Relaxed surfaces of KBa2IrO6 (P21/c)

Miller indices refer to the conventional cell with roughly a = 6.1 Å, b = 6.4 Å, c = 10.6 Å, beta = 124.8°. A slab's termination, or an adsorbate's site, needn't be the most stable one. Unless it was free, the lattice is the bulk crystal's, which may come from another functional.

A (011) slab (24 Ba, 12 Ir, 12 K and 72 O atoms, net moment 0.1 μB), relaxed in r2SCAN+rVV10 with the first 44 atoms held:
120
Lattice="12.001 0 0 -6.0465 10.592 0 0 0 30.8738" pbc="T T F"
K -0.046 3.347 12.925
K 5.955 3.347 12.925
K -3.069 8.643 12.925
K 2.931 8.643 12.925
O 1.98 2.154 13.939
O 7.981 2.154 13.939
Ba -6.014 10.579 13.935
Ba -0.013 10.579 13.935
O 0.391 5.441 14.236
O 6.392 5.441 14.236
Ba 3.01 4.918 14.442
Ba 9.011 4.918 14.442
O -1.626 7.178 14.39
O 4.374 7.178 14.39
O 0.905 8.058 14.377
O 6.906 8.058 14.377
O -2.632 10.549 14.497
O 3.369 10.549 14.497
O 4.512 2.42 14.778
O 10.512 2.42 14.778
Ir 2.954 1.536 15.437
Ir 8.955 1.536 15.437
Ir -0.069 6.832 15.437
Ir 5.932 6.832 15.437
O 1.397 0.652 16.096
O 7.397 0.652 16.096
O 2.494 3.115 16.377
O 8.495 3.115 16.377
Ba -3.148 8.746 16.432
Ba 2.853 8.746 16.432
O -1.043 5.606 16.497
O 4.957 5.606 16.497
O 1.488 6.486 16.484
O 7.489 6.486 16.484
O -0.529 8.223 16.638
O 5.471 8.223 16.638
O 3.929 0.918 16.935
O 9.929 0.918 16.935
Ba -0.125 3.085 16.938
Ba 5.876 3.085 16.938
K 2.931 5.021 17.949
K 8.932 5.021 17.949
K -0.092 10.317 17.949
K 5.909 10.317 17.949
K 8.383 1.264 7.951
K -0.072 7.481 8.249
O 0.956 9.759 8.796
O 7.818 5.97 9.027
O 1.909 6.095 9.094
O 4.443 0.159 9.19
Ba 5.94 4.061 9.16
O 0.988 0.963 9.252
O 9.005 3.51 9.288
O 3.279 3.722 9.336
O 6.004 8.953 9.268
O 10.287 0.421 9.407
Ba -0.347 3.316 9.399
O -1.498 5.813 9.498
Ba -3.334 8.552 9.486
Ba 3.241 8.496 9.619
O 6.668 1.604 9.822
O 4.494 6.129 9.817
Ir -0.102 10.481 10.206
Ir 8.913 5.15 10.31
Ir 5.868 10.478 10.308
Ir 2.893 5.201 10.399
O -0.847 8.754 10.616
O 1.321 4.288 11.045
Ba 2.797 1.778 11.207
O 7.362 4.466 11.206
O -4.539 9.96 11.324
O -3.231 6.723 11.397
O 1.332 10.097 11.402
O -0.342 1.384 11.484
Ba 8.883 1.755 11.452
O -1.976 4.319 11.649
O 2.53 6.653 11.559
O 4.843 9.452 11.566
O 5.062 0.698 11.702
O 3.922 4.428 11.801
Ba -0.206 6.577 11.872
Ba 5.965 6.818 11.951
Ba 5.898 6.846 18.923
Ba 0.068 7.087 19.002
O -4.06 9.237 19.072
O 0.846 2.374 19.172
O 1.838 9.346 19.224
O 7.02 4.213 19.307
O -2.668 7.011 19.315
Ba 9.026 1.317 19.421
O 6.25 1.689 19.39
O -1.47 3.567 19.472
O 4.401 3.705 19.549
O 3.093 6.941 19.477
Ba 3.112 1.294 19.666
O 4.501 9.199 19.667
O -1.458 9.377 19.829
O 0.709 4.911 20.258
Ir -3.03 8.464 20.475
Ir 5.995 3.186 20.566
Ir 2.95 8.514 20.564
Ir -0.036 3.183 20.667
O -0.759 1.469 21.052
O 7.369 7.535 21.057
Ba 8.623 5.168 21.255
Ba 3.196 5.112 21.388
O 1.36 7.851 21.375
O 7.623 2.652 21.467
O -3.417 9.943 21.538
Ba 0.209 10.348 21.475
O 4.921 2.109 21.622
O 5.859 4.711 21.606
O 2.858 10.154 21.586
O 1.465 2.913 21.684
Ba 5.923 9.603 21.714
O -2.047 7.569 21.78
O 4.045 7.694 21.847
O -1.094 3.905 22.078
K -0.066 6.183 22.625
K 9.527 1.808 22.923

A (011) slab (24 Ba, 12 Ir, 12 K and 72 O atoms), relaxed in r2SCAN+rVV10 with the first 40 atoms held:
120
Lattice="12.001 0 0 -6.0465 10.592 0 0 0 29.8631" pbc="T T F"
Ba 0.033 3.609 12.925
Ba 6.033 3.609 12.925
O 1.98 5.776 12.928
O 7.981 5.776 12.928
O 0.391 9.063 13.225
O 6.392 9.063 13.225
O 4.42 0.208 13.38
O 10.421 0.208 13.38
O 0.951 1.089 13.366
O 6.952 1.089 13.366
Ba -2.991 8.54 13.431
Ba 3.01 8.54 13.431
O 3.414 3.58 13.486
O 9.415 3.58 13.486
O -1.489 6.042 13.767
O 4.512 6.042 13.767
Ir 2.954 5.158 14.426
Ir 8.955 5.158 14.426
Ir -0.069 10.454 14.426
Ir 5.932 10.454 14.426
O 1.397 4.275 15.085
O 7.397 4.275 15.085
Ba 2.899 1.777 15.421
Ba 8.899 1.777 15.421
O -3.506 6.737 15.366
O 2.494 6.737 15.366
O -1.043 9.228 15.486
O 4.957 9.228 15.486
O -4.512 10.109 15.473
O 1.488 10.109 15.473
O -0.483 1.254 15.627
O 5.517 1.254 15.627
O -2.072 4.541 15.924
O 3.929 4.541 15.924
Ba -0.125 6.708 15.928
Ba 5.876 6.708 15.928
K -0.046 3.347 16.938
K 5.955 3.347 16.938
K -3.069 8.643 16.938
K 2.931 8.643 16.938
Ba -0.003 7.594 8.048
Ba 5.998 7.594 8.048
O 0.395 2.27 8.13
O 6.395 2.271 8.128
O -4.109 9.543 8.054
O 1.891 9.543 8.054
O -1.726 3.859 8.448
O 4.275 3.86 8.448
O -2.619 7.301 8.399
O 3.381 7.301 8.399
Ba 3.027 1.525 8.492
Ba 9.027 1.525 8.492
O 0.735 4.966 8.502
O 6.736 4.966 8.502
O -1.498 9.757 8.72
O 4.502 9.757 8.72
Ir -0.11 3.536 9.318
Ir 5.891 3.537 9.317
Ir -3.042 8.834 9.395
Ir 2.959 8.834 9.395
O 1.406 7.914 10.103
O 7.407 7.915 10.103
Ba 2.862 5.421 10.235
Ba 8.862 5.421 10.234
O 1.493 3.145 10.33
O 7.493 3.145 10.329
O -1.02 2.227 10.389
O 4.981 2.227 10.388
O -3.447 10.365 10.455
O 2.553 10.365 10.455
O -0.598 4.77 10.682
O 5.402 4.77 10.682
O -2.007 8.172 10.837
O 3.994 8.173 10.837
Ba -0.119 10.374 10.918
Ba 5.882 10.374 10.918
K 2.969 1.739 11.915
K 8.97 1.739 11.915
K -0.05 6.942 11.912
K 5.951 6.942 11.912
Ba -0.034 10.504 18.012
Ba 5.967 10.504 18.012
O 1.611 2.122 18.304
O 7.612 2.123 18.304
Ba 2.985 4.999 18.44
Ba 8.986 4.999 18.44
O 0.319 5.346 18.401
O 6.32 5.346 18.401
O 0.974 7.99 18.448
O 6.975 7.991 18.448
O 3.327 0.005 18.454
O 9.327 0.005 18.454
O 4.248 2.529 18.516
O 10.249 2.529 18.515
O -1.607 7.248 18.491
O 4.394 7.248 18.491
Ir 2.97 1.548 19.539
Ir 8.97 1.548 19.538
Ir -0.066 6.827 19.583
Ir 5.934 6.827 19.583
Ba -3.104 8.684 20.214
Ba 2.897 8.684 20.214
Ba -0.009 3.201 20.269
Ba 5.992 3.201 20.269
O 1.634 0.536 20.463
O 7.635 0.536 20.463
O 2.617 3.146 20.573
O 8.618 3.146 20.573
O -1.125 5.608 20.607
O 4.876 5.608 20.607
O 1.527 6.425 20.567
O 7.527 6.425 20.567
O 4.345 1.031 20.74
O 10.346 1.031 20.74
O -0.496 8.284 20.725
O 5.504 8.284 20.725
K 2.965 5.097 22.087
K 8.965 5.097 22.087
K -0.096 10.316 22.061
K 5.905 10.316 22.061

A (001) slab (16 Ba, 8 Ir, 8 K and 48 O atoms, net moment 3.1 μB), relaxed in r2SCAN+rVV10 with the first 42 atoms held:
80
Lattice="6.1942 0 0 0 12.001 0 0 0 32.984" pbc="T T F"
O 5.143 4.374 12.239
O 1.577 4.957 12.196
O 5.143 10.375 12.239
O 1.577 10.958 12.196
K 3.097 2.931 12.571
Ir 0 5.932 12.571
K 3.097 8.932 12.571
Ir 0 11.932 12.571
O 4.618 0.905 12.946
O 1.051 1.488 12.902
O 4.618 6.906 12.946
O 1.051 7.489 12.902
O 0.16 5.471 14.401
O 0.16 11.472 14.401
Ba 5.882 2.853 14.706
Ba 2.785 5.987 14.732
Ba 5.882 8.853 14.706
Ba 2.785 11.988 14.732
O 3.258 3.369 15.036
O 3.258 9.369 15.036
O 4.148 1.351 16.535
O 1.52 1.934 16.492
O 4.148 7.352 16.535
O 1.52 7.935 16.492
Ir 3.097 2.908 16.867
K 0 5.909 16.867
Ir 3.097 8.909 16.867
K 0 11.909 16.867
O 4.674 3.883 17.242
O 2.046 4.466 17.198
O 4.674 9.883 17.242
O 2.046 10.466 17.198
O 2.937 2.448 18.697
O 2.937 8.449 18.697
Ba 0.312 2.964 19.028
Ba 3.409 5.83 19.002
Ba 0.312 8.965 19.028
Ba 3.409 11.831 19.002
O 6.034 0.345 19.332
O 6.034 6.346 19.332
O 1.577 4.911 20.788
O 1.577 10.912 20.788
O 3.216 3.044 6.588
K 0.252 0.11 8.078
K 0.258 5.992 8.055
Ir 3.309 3.05 8.28
O 4.632 7.761 8.714
Ir 3.332 9.038 8.824
O 4.625 10.353 8.842
O 4.577 1.839 8.881
O 4.569 4.283 8.879
O 2.04 7.728 8.948
O 2.126 1.811 9.018
O 2.094 4.274 8.998
O 2.016 10.332 8.976
Ba 3.41 0.011 10.53
Ba 0.225 3.028 10.493
Ba 3.408 6.006 10.514
Ba 0.221 9.027 10.451
O 6.076 0.366 10.746
O 6.065 6.344 10.739
O 5.172 10.328 20.943
K 3.103 2.904 21.044
O 5.074 4.415 20.97
Ir 0.018 5.966 21.187
K 3.122 8.94 21.204
Ir 0.017 11.931 21.169
O 1.068 1.521 21.42
O 1.117 7.513 21.389
O 4.612 0.922 21.487
O 4.663 6.999 21.623
Ba 2.92 5.53 23.015
Ba 6.064 8.97 23.041
Ba 5.817 2.954 23.073
O 0.254 5.542 23.059
O 0.211 11.593 23.067
Ba 2.772 0.417 23.173
O 3.349 2.979 23.61
O 3.335 9.567 23.9
O 2.596 8.459 23.988

A (100) slab (16 Ba, 8 Ir, 8 K and 48 O atoms), relaxed in r2SCAN+rVV10 with the first 42 atoms held:
80
Lattice="6.1942 0 0 0 10.4537 0 0 0 35.5276" pbc="T T F"
K 0 3.618 12.832
K 3.097 8.845 12.832
O 3.258 0.666 13.877
O 6.034 5.893 13.877
Ba 5.882 0.101 14.112
Ba 3.409 5.327 14.112
O 2.046 3.068 14.207
O 1.051 8.295 14.207
O 4.674 2.772 14.711
O 4.618 7.999 14.711
Ir 3.097 1.909 15.298
Ir 0 7.136 15.298
O 1.52 1.046 15.885
O 1.577 6.272 15.885
O 4.148 0.749 16.389
O 5.143 5.976 16.389
Ba 0.312 3.717 16.483
Ba 2.785 8.944 16.483
O 2.937 3.151 16.719
O 0.16 8.378 16.719
K 0 0.2 17.764
K 3.097 5.427 17.764
O 6.034 2.475 18.809
O 3.258 7.702 18.809
Ba 3.409 1.909 19.044
Ba 5.882 7.136 19.044
O 1.051 4.877 19.139
O 2.046 10.104 19.139
O 4.618 4.581 19.642
O 4.674 9.807 19.642
Ir 0 3.718 20.23
Ir 3.097 8.944 20.23
O 1.577 2.854 20.817
O 1.52 8.081 20.817
O 5.143 2.558 21.321
O 4.148 7.785 21.321
Ba 0.312 0.299 21.415
Ba 2.785 5.526 21.415
O 0.16 4.96 21.651
O 2.937 10.187 21.651
K 3.097 2.009 22.696
K 0 7.235 22.696
K 0.065 6.965 7.76
O 3.304 4.075 8.911
O 6.035 9.129 9.021
O 1.996 6.521 9.233
O 1.115 1.153 9.313
Ba 5.755 3.308 9.471
Ba 3.424 8.77 9.498
O 4.693 6.207 9.611
O 4.597 0.842 9.658
Ir 3.085 5.327 10.238
Ir 0.003 0.046 10.308
O 1.497 4.483 10.89
O 1.559 9.68 11.06
O 4.157 4.192 11.394
Ba 2.759 1.875 11.489
Ba 0.294 7.09 11.506
O 5.129 9.413 11.484
O 0.058 1.403 11.68
O 3.023 6.599 11.659
O 3.155 4.224 23.848
O 6.12 9.48 23.868
Ba 5.856 3.751 24.039
O 2.031 6.666 24.044
Ba 3.391 8.99 24.022
O 1.06 1.435 24.134
O 4.657 6.4 24.468
O 4.595 1.143 24.638
Ir 3.1 5.58 25.22
Ir 6.183 0.299 25.29
O 1.5 4.784 25.869
O 1.596 9.873 25.917
Ba 0.327 7.31 26.03
Ba 2.658 2.318 26.056
O 4.212 4.473 26.215
O 5.093 9.558 26.295
O 2.938 6.951 26.506
O 0.207 1.551 26.616
K 3.162 9.114 27.768

A (10-2) slab (16 Ba, 8 Ir, 8 K and 48 O atoms), relaxed in r2SCAN+rVV10 with the first 42 atoms held:
80
Lattice="6.1942 0 0 0 10.5063 0 0 0 35.4288" pbc="T T F"
K 3.097 1.654 12.807
K 0 6.907 12.807
O 5.143 2.755 13.796
O 4.148 8.008 13.796
Ba 3.409 5.116 13.971
Ba 5.882 10.369 13.971
O 1.577 3.126 14.248
O 1.52 8.379 14.248
O 6.034 5.142 14.584
O 3.258 10.395 14.584
Ir 0 3.38 15.261
Ir 3.097 8.633 15.261
O 0.16 1.618 15.938
O 2.937 6.872 15.938
O 4.618 3.634 16.273
O 4.674 8.888 16.273
Ba 2.785 1.645 16.55
Ba 0.312 6.898 16.55
O 1.051 4.005 16.725
O 2.046 9.258 16.725
K 3.097 5.107 17.714
K 0 10.36 17.714
O 4.148 0.955 18.704
O 5.143 6.209 18.704
Ba 5.882 3.316 18.879
Ba 3.409 8.569 18.879
O 1.52 1.326 19.155
O 1.577 6.579 19.155
O 3.258 3.342 19.491
O 6.034 8.595 19.491
Ir 3.097 1.58 20.168
Ir 0 6.834 20.168
O 0.16 5.072 20.845
O 2.937 10.325 20.845
O 4.674 1.835 21.181
O 4.618 7.088 21.181
Ba 2.785 5.098 21.457
Ba 0.312 10.351 21.457
O 2.046 2.205 21.632
O 1.051 7.459 21.632
K 0 3.307 22.622
K 3.097 8.56 22.622
K 0.023 3.495 7.766
O 4.002 4.284 8.869
O 5.066 9.721 9.069
O 1.367 4.854 9.342
O 1.6 10.101 9.349
Ba 5.966 7.004 9.377
Ba 3.37 1.583 9.477
O 6.031 1.713 9.475
O 3.221 6.872 9.45
Ir 3.061 5.185 10.212
Ir 0.046 10.454 10.277
O 2.928 3.51 11.137
O 4.724 5.558 11.179
O 0.227 8.725 11.154
O 4.673 0.314 11.386
Ba 2.909 8.623 11.52
Ba 0.242 3.458 11.573
O 1.042 0.727 11.686
O 2.084 5.926 11.668
O 4.139 4.234 23.742
O 5.181 9.541 23.761
Ba 3.339 1.503 23.856
Ba 6.006 6.844 23.909
O 1.576 4.647 24.043
O 1.627 9.909 24.25
O 6.025 1.45 24.292
O 3.324 6.742 24.275
Ir 3.143 5.013 25.152
Ir 6.158 10.282 25.217
O 2.934 3.247 25.954
Ba 0.273 3.378 25.952
O 0.124 8.595 25.979
O 4.464 0.106 26.087
O 4.697 5.366 26.08
Ba 2.869 8.463 26.052
O 1.969 5.746 26.36
O 0.905 0.676 26.56
K 3.12 1.466 27.663

A (001) slab (16 Ba, 8 Ir, 8 K and 48 O atoms), relaxed in r2SCAN+rVV10 with the first 40 atoms held:
80
Lattice="6.1942 0 0 0 12.001 0 0 0 31.5283" pbc="T T F"
O 2.937 2.494 12.196
O 2.937 8.495 12.196
Ba 0.312 3.01 12.527
Ba 3.409 5.876 12.5
Ba 0.312 9.011 12.527
Ba 3.409 11.876 12.5
O 6.034 0.391 12.831
O 6.034 6.392 12.831
O 5.143 4.374 14.33
O 1.577 4.957 14.287
O 5.143 10.375 14.33
O 1.577 10.958 14.287
K 3.097 2.931 14.661
Ir 0 5.932 14.661
K 3.097 8.932 14.661
Ir 0 11.932 14.661
O 4.618 0.905 15.036
O 1.051 1.488 14.993
O 4.618 6.906 15.036
O 1.051 7.489 14.993
O 0.16 5.471 16.492
O 0.16 11.472 16.492
Ba 5.882 2.853 16.796
Ba 2.785 5.987 16.823
Ba 5.882 8.853 16.796
Ba 2.785 11.988 16.823
O 3.258 3.369 17.127
O 3.258 9.369 17.127
O 4.148 1.351 18.626
O 1.52 1.934 18.583
O 4.148 7.352 18.626
O 1.52 7.935 18.583
Ir 3.097 2.908 18.957
K 0 5.909 18.957
Ir 3.097 8.909 18.957
K 0 11.909 18.957
O 4.674 3.883 19.332
O 2.046 4.466 19.289
O 4.674 9.883 19.332
O 2.046 10.466 19.289
O 0.409 5.401 7.848
O 0.408 11.399 7.848
Ba 5.983 3.074 8.43
Ba 2.711 5.863 8.409
Ba 5.983 9.076 8.429
Ba 2.711 11.864 8.408
O 3.274 3.259 8.468
O 3.275 9.26 8.468
O 1.491 1.912 10.012
O 1.491 7.913 10.013
O 4.109 1.305 10.108
O 4.11 7.305 10.108
Ir 3.099 2.885 10.343
Ir 3.099 8.887 10.343
K 6.172 5.952 10.362
K 6.171 11.952 10.362
O 2.053 4.473 10.61
O 2.054 10.474 10.61
O 4.708 3.888 10.673
O 4.708 9.888 10.674
O 2.985 2.499 20.807
O 2.985 8.5 20.807
Ba 0.344 2.911 21.002
Ba 0.344 8.912 21.002
Ba 3.265 5.778 21.077
Ba 3.265 11.779 21.077
O 5.747 0.49 21.489
O 5.747 6.49 21.489
O 5.123 4.401 22.7
O 5.123 10.401 22.7
O 1.579 1.019 22.844
O 1.579 7.019 22.844
O 1.465 4.513 22.91
O 1.465 10.513 22.909
Ir 0.177 5.791 23.07
Ir 0.177 11.792 23.07
K 3.318 2.766 23.594
K 3.318 8.767 23.594
O 5.715 0.349 24.552
O 5.715 6.35 24.552

A (100) slab (24 Ba, 12 Ir, 12 K and 72 O atoms), relaxed in r2SCAN+rVV10 with the first 42 atoms held:
120
Lattice="6.1942 0 0 0 10.4537 0 0 0 45.3914" pbc="T T F"
K 0 0.2 17.764
K 3.097 5.427 17.764
O 6.034 2.475 18.809
O 3.258 7.702 18.809
Ba 3.409 1.909 19.044
Ba 5.882 7.136 19.044
O 1.051 4.877 19.139
O 2.046 10.104 19.139
O 4.618 4.581 19.642
O 4.674 9.807 19.642
Ir 0 3.718 20.23
Ir 3.097 8.944 20.23
O 1.577 2.854 20.817
O 1.52 8.081 20.817
O 5.143 2.558 21.321
O 4.148 7.785 21.321
Ba 0.312 0.299 21.415
Ba 2.785 5.526 21.415
O 0.16 4.96 21.651
O 2.937 10.187 21.651
K 3.097 2.009 22.696
K 0 7.235 22.696
O 3.258 4.284 23.741
O 6.034 9.511 23.741
Ba 5.882 3.718 23.976
Ba 3.409 8.945 23.976
O 1.051 1.459 24.071
O 2.046 6.686 24.071
O 4.618 1.163 24.574
O 4.674 6.389 24.574
Ir 0 0.3 25.162
Ir 3.097 5.526 25.162
O 1.52 4.663 25.749
O 1.577 9.89 25.749
Ba 2.785 2.108 26.347
O 4.148 4.367 26.253
Ba 0.312 7.334 26.347
O 5.143 9.594 26.253
O 0.16 1.542 26.583
O 2.937 6.769 26.583
K 0 3.817 27.628
K 3.097 9.044 27.628
K 0.065 7.009 7.748
O 3.278 4.022 8.993
O 6.048 9.092 9.121
O 2.016 6.519 9.191
O 1.117 1.138 9.312
Ba 5.772 3.35 9.521
O 4.601 0.84 9.645
O 4.708 6.176 9.583
Ba 3.398 8.793 9.581
Ir 3.092 5.359 10.245
Ir 6.188 0.08 10.34
O 1.5 4.571 10.95
O 1.537 9.751 11.166
O 4.158 4.269 11.449
Ba 2.766 1.933 11.473
Ba 0.286 7.146 11.485
O 5.105 9.492 11.549
O 0.036 1.516 11.647
O 3.041 6.714 11.608
K 0.012 3.692 12.891
K 3.089 8.859 12.968
O 3.271 0.752 13.828
O 6.012 5.981 13.844
Ba 5.91 0.18 14.022
Ba 3.398 5.378 14.035
O 2.039 3.117 14.218
O 1.042 8.349 14.261
O 4.666 2.846 14.717
O 4.62 8.049 14.778
Ir 3.106 1.943 15.285
Ir -0.001 7.161 15.316
O 1.538 1.051 15.862
O 1.574 6.262 15.854
O 4.176 0.769 16.344
O 5.142 5.974 16.373
Ba 0.313 3.726 16.498
Ba 2.787 8.977 16.522
O 2.934 3.143 16.736
O 0.187 8.352 16.774
O 3.284 0.892 28.617
O 6.031 6.101 28.656
Ba 5.884 0.267 28.87
Ba 3.41 5.518 28.894
O 2.045 3.27 29.018
O 1.079 8.475 29.047
O 4.671 2.982 29.538
O 4.635 8.192 29.53
Ir 3.096 2.083 30.075
Ir 0.009 7.301 30.106
O 1.523 1.195 30.613
O 1.569 6.398 30.674
O 4.139 0.895 31.131
O 5.136 6.127 31.174
Ba 0.301 3.866 31.356
Ba 2.813 9.064 31.369
O 2.915 3.263 31.548
O 0.174 8.492 31.563
K 6.186 0.385 32.423
K 3.109 5.552 32.5
O 3.133 7.728 33.744
O 6.138 2.53 33.783
O 2.007 10.206 33.843
Ba 3.383 2.097 33.906
O 1.061 4.975 33.942
Ba 5.863 7.311 33.919
O 4.634 9.947 34.226
O 4.597 4.673 34.441
Ir 6.189 3.885 35.146
Ir 3.091 9.163 35.051
O 1.504 8.404 35.747
Ba 0.301 0.451 35.81
O 1.611 3.068 35.808
Ba 2.675 5.894 35.87
O 4.214 8.106 36.079
O 5.114 2.725 36.2
O 2.951 0.152 36.27
O 0.18 5.221 36.398
K 3.162 2.235 37.643

A (100) slab (24 Ba, 12 Ir, 12 K and 72 O atoms), relaxed in r2SCAN+rVV10 with the first 42 atoms held:
120
Lattice="6.1942 0 0 0 10.4537 0 0 0 45.3914" pbc="T T F"
K 0 0.2 17.764
K 3.097 5.427 17.764
O 6.034 2.475 18.809
O 3.258 7.702 18.809
Ba 3.409 1.909 19.044
Ba 5.882 7.136 19.044
O 1.051 4.877 19.139
O 2.046 10.104 19.139
O 4.618 4.581 19.642
O 4.674 9.807 19.642
Ir 0 3.718 20.23
Ir 3.097 8.944 20.23
O 1.577 2.854 20.817
O 1.52 8.081 20.817
O 5.143 2.558 21.321
O 4.148 7.785 21.321
Ba 0.312 0.299 21.415
Ba 2.785 5.526 21.415
O 0.16 4.96 21.651
O 2.937 10.187 21.651
K 3.097 2.009 22.696
K 0 7.235 22.696
O 3.258 4.284 23.741
O 6.034 9.511 23.741
Ba 5.882 3.718 23.976
Ba 3.409 8.945 23.976
O 1.051 1.459 24.071
O 2.046 6.686 24.071
O 4.618 1.163 24.574
O 4.674 6.389 24.574
Ir 0 0.3 25.162
Ir 3.097 5.526 25.162
O 1.52 4.663 25.749
O 1.577 9.89 25.749
Ba 2.785 2.108 26.347
O 4.148 4.367 26.253
Ba 0.312 7.334 26.347
O 5.143 9.594 26.253
O 0.16 1.542 26.583
O 2.937 6.769 26.583
K 0 3.817 27.628
K 3.097 9.044 27.628
K 0.081 6.995 7.742
O 3.234 3.946 9.055
O 6.065 9.057 9.138
O 2.046 6.483 9.167
O 1.089 1.118 9.279
Ba 5.793 3.345 9.529
O 4.722 6.123 9.557
Ba 3.396 8.767 9.586
O 4.597 0.828 9.657
Ir 6.189 0.066 10.34
Ir 3.1 5.341 10.255
O 1.501 4.579 10.996
O 1.541 9.748 11.165
Ba 2.771 1.943 11.436
O 4.163 4.286 11.482
Ba 0.275 7.132 11.474
O 0.047 1.52 11.638
O 3.054 6.736 11.589
O 5.111 9.483 11.559
K 0.011 3.684 12.905
K 3.087 8.873 12.971
O 3.278 0.781 13.811
O 6.006 5.987 13.84
Ba 5.917 0.185 14.007
Ba 3.384 5.392 14.008
O 2.035 3.12 14.243
O 1.041 8.338 14.264
O 4.661 2.87 14.735
O 4.621 8.063 14.781
Ir 3.105 1.946 15.288
Ir 6.192 7.162 15.316
O 1.543 1.031 15.854
O 1.57 6.251 15.853
O 4.177 0.775 16.334
O 5.142 5.988 16.375
Ba 0.31 3.729 16.507
Ba 2.79 8.973 16.529
O 2.924 3.127 16.756
O 0.19 8.348 16.78
O 3.287 0.896 28.611
O 6.021 6.117 28.635
Ba 5.887 0.271 28.862
Ba 3.407 5.515 28.885
O 2.045 3.256 29.016
O 1.08 8.469 29.058
O 4.667 2.993 29.538
O 4.64 8.213 29.537
Ir 3.095 2.082 30.076
Ir 0.008 7.298 30.104
O 1.524 1.181 30.611
O 1.564 6.374 30.656
O 4.139 0.906 31.127
O 5.132 6.124 31.148
Ba 0.287 3.852 31.384
Ba 2.82 9.059 31.385
O 2.909 3.257 31.551
O 0.181 8.463 31.58
K 6.184 0.371 32.42
K 3.108 5.56 32.486
O 6.151 2.508 33.802
O 3.144 7.724 33.754
O 2.014 10.214 33.833
Ba 3.372 2.112 33.918
O 1.066 4.958 33.909
Ba 5.869 7.301 33.955
O 4.638 9.95 34.227
O 4.598 4.665 34.396
Ir 0.003 3.902 35.137
Ir 3.092 9.177 35.051
O 1.5 8.415 35.734
Ba 0.299 0.476 35.805
O 1.625 3.12 35.834
Ba 2.695 5.899 35.862
O 4.187 8.126 36.112
O 5.143 2.761 36.225
O 2.968 0.187 36.254
O 0.137 5.297 36.337
K 3.178 2.249 37.649
